Relaxed structures from a DFT study of these cases:
- Zr (P63/mmc)
- pseudomorphic Zr on Mo(100)

They can include metastable forms and reference structures, such as a clean host or a free molecule. Learned potentials proposed many of the starting structures, and made any amorphous part.

Whole layers (Mo10Zr, net moment 1 μB), relaxed in r2SCAN+rVV10 with the first 2 atoms held:
11
Lattice="3.1433 0 0 0 3.1433 0 0 0 36.1" pbc="T T F"
Mo 0 0 2
Mo 1.572 1.572 3.572
Mo 3.142 3.142 5.138
Mo 1.57 1.57 6.693
Mo 3.14 3.14 8.291
Mo 1.567 1.567 9.836
Mo 3.138 3.138 11.445
Mo 1.565 1.565 12.963
Mo 3.136 3.136 14.603
Mo 1.565 1.565 16.114
Zr 3.137 3.137 17.865

Whole layers (Mo10Zr), relaxed in PBEsol with the first 2 atoms held:
11
Lattice="3.1296 0 0 0 3.1296 0 0 0 35.9426" pbc="T T F"
Mo 0 0 1.991
Mo 1.565 1.565 3.556
Mo 0 0 5.113
Mo 1.564 1.564 6.662
Mo 3.129 3.129 8.251
Mo 1.564 1.564 9.79
Mo 3.129 3.129 11.389
Mo 1.564 1.564 12.9
Mo 3.128 3.128 14.538
Mo 1.564 1.564 16.042
Zr 3.129 3.129 17.771

Whole layers (Mo10Zr), relaxed in rev-vdW-DF2 with the first 2 atoms held:
11
Lattice="3.1486 0 0 0 3.1486 0 0 0 36.161" pbc="T T F"
Mo 0 0 2.003
Mo 1.574 1.574 3.578
Mo 0 0 5.148
Mo 1.574 1.574 6.703
Mo 0 0 8.303
Mo 1.574 1.574 9.85
Mo 3.148 3.148 11.461
Mo 1.574 1.574 12.98
Mo 3.148 3.148 14.628
Mo 1.574 1.574 16.141
Zr 0 0 17.883

Whole layers (Mo10Zr, net moment 0.1 μB), relaxed in RPBE with the first 2 atoms held:
11
Lattice="3.1749 0 0 0 3.1749 0 0 0 36.4628" pbc="T T F"
Mo 0 0 2.02
Mo 1.587 1.587 3.608
Mo 0 0 5.192
Mo 1.588 1.588 6.759
Mo 0.001 0.001 8.373
Mo 1.589 1.589 9.932
Mo 0.002 0.002 11.558
Mo 1.59 1.59 13.089
Mo 0.004 0.004 14.75
Mo 1.591 1.591 16.277
Zr 0.004 0.004 18.035

Whole layers (Mo10Zr2, net moment 1.4 μB), relaxed in r2SCAN+rVV10 with the first 2 atoms held:
12
Lattice="3.1433 0 0 0 3.1433 0 0 0 36.1" pbc="T T F"
Mo 0 0 2
Mo 1.572 1.572 3.572
Mo 3.143 3.143 5.137
Mo 1.57 1.57 6.695
Mo 3.141 3.141 8.292
Mo 1.569 1.569 9.835
Mo 3.14 3.14 11.441
Mo 1.568 1.568 12.97
Mo 3.139 3.139 14.603
Mo 1.568 1.568 16.089
Zr 3.14 3.14 17.952
Zr 1.568 1.568 20.089

Whole layers (Mo10Zr2, net moment 0.4 μB), relaxed in PBEsol with the first 2 atoms held:
12
Lattice="3.1296 0 0 0 3.1296 0 0 0 35.9426" pbc="T T F"
Mo 0 0 1.991
Mo 1.565 1.565 3.556
Mo 0 0 5.111
Mo 1.565 1.565 6.664
Mo 0 0 8.25
Mo 1.565 1.565 9.788
Mo 0.001 0.001 11.385
Mo 1.565 1.565 12.912
Mo 0.001 0.001 14.531
Mo 1.565 1.565 16.02
Zr 0 0 17.855
Zr 1.565 1.565 19.945

Whole layers (Mo10Zr2, net moment 0.4 μB), relaxed in rev-vdW-DF2 with the first 2 atoms held:
12
Lattice="3.1486 0 0 0 3.1486 0 0 0 36.161" pbc="T T F"
Mo 0 0 2.003
Mo 1.574 1.574 3.578
Mo 0 0 5.146
Mo 1.575 1.575 6.706
Mo 0.001 0.001 8.304
Mo 1.575 1.575 9.848
Mo 0.001 0.001 11.457
Mo 1.575 1.575 12.991
Mo 0.001 0.001 14.623
Mo 1.575 1.575 16.119
Zr 0.001 0.001 17.969
Zr 1.575 1.575 20.077

Whole layers (Mo10Zr2, net moment 0.5 μB), relaxed in RPBE with the first 2 atoms held:
12
Lattice="3.1749 0 0 0 3.1749 0 0 0 36.4628" pbc="T T F"
Mo 0 0 2.02
Mo 1.587 1.587 3.608
Mo 0 0 5.19
Mo 1.588 1.588 6.762
Mo 0 0 8.372
Mo 1.588 1.588 9.929
Mo 0 0 11.552
Mo 1.588 1.588 13.097
Mo 0.001 0.001 14.745
Mo 1.588 1.588 16.249
Zr 0.001 0.001 18.131
Zr 1.589 1.589 20.276

Whole layers (Mo10Zr3, net moment 1.4 μB), relaxed in r2SCAN+rVV10 with the first 2 atoms held:
13
Lattice="3.1433 0 0 0 3.1433 0 0 0 36.1" pbc="T T F"
Mo 0 0 2
Mo 1.572 1.572 3.572
Mo 0.001 0.001 5.138
Mo 1.573 1.573 6.695
Mo 0.002 0.002 8.293
Mo 1.575 1.575 9.835
Mo 0.003 0.003 11.445
Mo 1.576 1.576 12.97
Mo 0.005 0.005 14.606
Mo 1.578 1.578 16.089
Zr 0.008 0.008 17.944
Zr 1.58 1.58 20.22
Zr 0.009 0.009 22.379

Whole layers (Mo10Zr3, net moment 0.4 μB), relaxed in PBEsol with the first 2 atoms held:
13
Lattice="3.1296 0 0 0 3.1296 0 0 0 35.9426" pbc="T T F"
Mo 0 0 1.991
Mo 1.565 1.565 3.556
Mo 0 0 5.112
Mo 1.565 1.565 6.664
Mo 0 0 8.252
Mo 1.565 1.565 9.789
Mo 0 0 11.39
Mo 1.565 1.565 12.911
Mo 0 0 14.536
Mo 1.565 1.565 16.02
Zr 3.129 3.129 17.849
Zr 1.564 1.564 20.082
Zr 3.129 3.129 22.189

Whole layers (Mo10Zr3, net moment 0.4 μB), relaxed in rev-vdW-DF2 with the first 2 atoms held:
13
Lattice="3.1486 0 0 0 3.1486 0 0 0 36.161" pbc="T T F"
Mo 0 0 2.003
Mo 1.574 1.574 3.578
Mo 0 0 5.147
Mo 1.574 1.574 6.705
Mo 3.148 3.148 8.305
Mo 1.574 1.574 9.848
Mo 3.148 3.148 11.462
Mo 1.573 1.573 12.989
Mo 3.148 3.148 14.627
Mo 1.573 1.573 16.117
Zr 3.148 3.148 17.961
Zr 1.573 1.573 20.215
Zr 3.147 3.147 22.341

Whole layers (Mo10Zr3, net moment 0.5 μB), relaxed in RPBE with the first 2 atoms held:
13
Lattice="3.1749 0 0 0 3.1749 0 0 0 36.4628" pbc="T T F"
Mo 0 0 2.02
Mo 1.587 1.587 3.608
Mo 0 0 5.19
Mo 1.587 1.587 6.761
Mo 0 0 8.374
Mo 1.587 1.587 9.93
Mo 0 0 11.557
Mo 1.587 1.587 13.096
Mo 0 0 14.75
Mo 1.587 1.587 16.248
Zr 3.174 3.174 18.125
Zr 1.587 1.587 20.446
Zr 3.174 3.174 22.61

Whole layers (Mo10Zr, net moment 0.9 μB), relaxed in r2SCAN+rVV10 with the first 2 atoms held:
11
Lattice="3.1433 0 0 0 3.1433 0 0 0 36.1" pbc="T T F"
Mo 0 0 2
Mo 1.572 1.572 3.572
Mo 0 0 5.117
Mo 1.571 1.571 6.708
Mo 3.143 3.143 8.267
Mo 1.571 1.571 9.857
Mo 3.143 3.143 11.403
Mo 1.571 1.571 13.02
Mo 3.142 3.142 14.521
Zr 1.57 1.57 16.343
Mo 3.142 3.142 18.061

Whole layers (Mo10Zr, net moment 1.2 μB), relaxed in PBEsol with the first 2 atoms held:
11
Lattice="3.1296 0 0 0 3.1296 0 0 0 35.9426" pbc="T T F"
Mo 0 0 1.991
Mo 1.565 1.565 3.556
Mo 0 0 5.095
Mo 1.565 1.565 6.675
Mo 0 0 8.229
Mo 1.565 1.565 9.806
Mo 0 0 11.351
Mo 1.565 1.565 12.95
Mo 0 0 14.461
Zr 1.565 1.565 16.244
Mo 0 0 17.932

Whole layers (Mo10Zr, net moment 1.2 μB), relaxed in rev-vdW-DF2 with the first 2 atoms held:
11
Lattice="3.1486 0 0 0 3.1486 0 0 0 36.161" pbc="T T F"
Mo 0 0 2.003
Mo 1.574 1.574 3.578
Mo 0 0 5.128
Mo 1.575 1.575 6.718
Mo 0.001 0.001 8.28
Mo 1.576 1.576 9.867
Mo 0.002 0.002 11.421
Mo 1.576 1.576 13.031
Mo 0.002 0.002 14.548
Zr 1.576 1.576 16.349
Mo 0.002 0.002 18.061

Whole layers (Mo10Zr, net moment 1.4 μB), relaxed in RPBE with the first 2 atoms held:
11
Lattice="3.1749 0 0 0 3.1749 0 0 0 36.4628" pbc="T T F"
Mo 0 0 2.02
Mo 1.587 1.587 3.608
Mo 0 0 5.171
Mo 1.587 1.587 6.774
Mo 0 0 8.348
Mo 1.587 1.587 9.951
Mo 3.174 3.174 11.514
Mo 1.587 1.587 13.144
Mo 3.174 3.174 14.664
Zr 1.587 1.587 16.502
Mo 3.174 3.174 18.241
